Relaxed crystal structures

Cs2CuO2 (Immm), relaxed in r2SCAN:
{"group": "Immm", "cell": {"a": 9.656, "b": 6.336, "c": 3.231}, "sites": [["Cu", "2a", 0, 0, 0], ["Cs", "4f", 0.3229, 0, 0.5], ["O", "4h", 0, 0.1992, 0.5]]}

Pb2CuMoO6 (P-1), relaxed in r2SCAN:
{"group": "P-1", "cell": {"a": 9.37, "b": 9.428, "c": 9.826, "alpha": 107.02, "beta": 109.48, "gamma": 109.96}, "sites": [["Pb", "2i", 0.0966, 0.3464, 0.4628], ["Pb", "2i", 0.1214, 0.8679, 0.9818], ["Pb", "2i", 0.3881, 0.6437, 0.0173], ["Pb", "2i", 0.3894, 0.1388, 0.5394], ["Cu", "2i", 0.1205, 0.0288, 0.6493], ["Cu", "2i", 0.3778, 0.9804, 0.8588], ["Mo", "2i", 0.0849, 0.6489, 0.2365], ["Mo", "2i", 0.4094, 0.3705, 0.2771], ["O", "2i", 0.0243, 0.5719, 0.8145], ["O", "2i", 0.0675, 0.3109, 0.8809], ["O", "2i", 0.1266, 0.126, 0.4995], ["O", "2i", 0.1289, 0.8863, 0.7583], ["O", "2i", 0.1551, 0.7739, 0.442], ["O", "2i", 0.2047, 0.2867, 0.2743], ["O", "2i", 0.2631, 0.7116, 0.1951], ["O", "2i", 0.3717, 0.1279, 0.7578], ["O", "2i", 0.3749, 0.8759, 0.001], ["O", "2i", 0.384, 0.2243, 0.101], ["O", "2i", 0.4367, 0.621, 0.5549], ["O", "2i", 0.4965, 0.5734, 0.2786]]}

Pb2CuMoO6 (C2/c), relaxed in r2SCAN:
{"group": "C2/c", "cell": {"a": 11.303, "b": 11.348, "c": 5.624, "beta": 103.75}, "sites": [["Cu", "4a", 0, 0, 0], ["Mo", "4e", 0, 0.3661, 0.25], ["Pb", "8f", 0.2458, 0.1105, 0.147], ["O", "8f", 0.1224, -0.0079, 0.3102], ["O", "8f", 0.0614, 0.2743, 0.0616], ["O", "8f", 0.121, 0.4532, 0.435]]}

BaCuB2O5 (Pmmm), relaxed in r2SCAN:
{"group": "Pmmm", "cell": {"a": 5.509, "b": 6.418, "c": 6.748}, "sites": [["Ba", "1a", 0, 0, 0], ["Ba", "1g", 0, 0.5, 0.5], ["Cu", "2j", 0.2739, 0, 0.5], ["B", "4v", 0.5, 0.2338, 0.202], ["O", "2o", 0.5, 0.2731, 0], ["O", "8A", 0.2796, 0.2111, 0.2924]]}

Bi2CuGeO6 (C2/c), relaxed in r2SCAN:
{"group": "C2/c", "cell": {"a": 9.519, "b": 11.634, "c": 5.646, "beta": 100.89}, "sites": [["Cu", "4a", 0, 0, 0], ["Ge", "4e", 0, 0.3026, 0.25], ["Bi", "8f", 0.289, 0.1012, 0.1584], ["O", "8f", 0.143, -0.0107, 0.2961], ["O", "8f", 0.109, 0.2222, 0.0932], ["O", "8f", 0.1104, 0.3953, 0.4505]]}

BaCuSi2O6 (P2/m), relaxed in r2SCAN:
{"group": "P2/m", "cell": {"a": 7.062, "b": 5.829, "c": 8.113, "beta": 118.11}, "sites": [["Cu", "2i", 0, 0.2424, 0], ["Ba", "1e", 0.5, 0.5, 0], ["Ba", "1h", 0.5, 0.5, 0.5], ["Si", "2m", 0.4157, 0, 0.2707], ["Si", "2m", 0.8701, 0, 0.2728], ["O", "4o", 0.2993, 0.2431, 0.1961], ["O", "4o", 0.9005, 0.2347, 0.1834], ["O", "2m", 0.6177, 0, 0.2298], ["O", "1g", 0.5, 0, 0.5], ["O", "1c", 0, 0, 0.5]]}
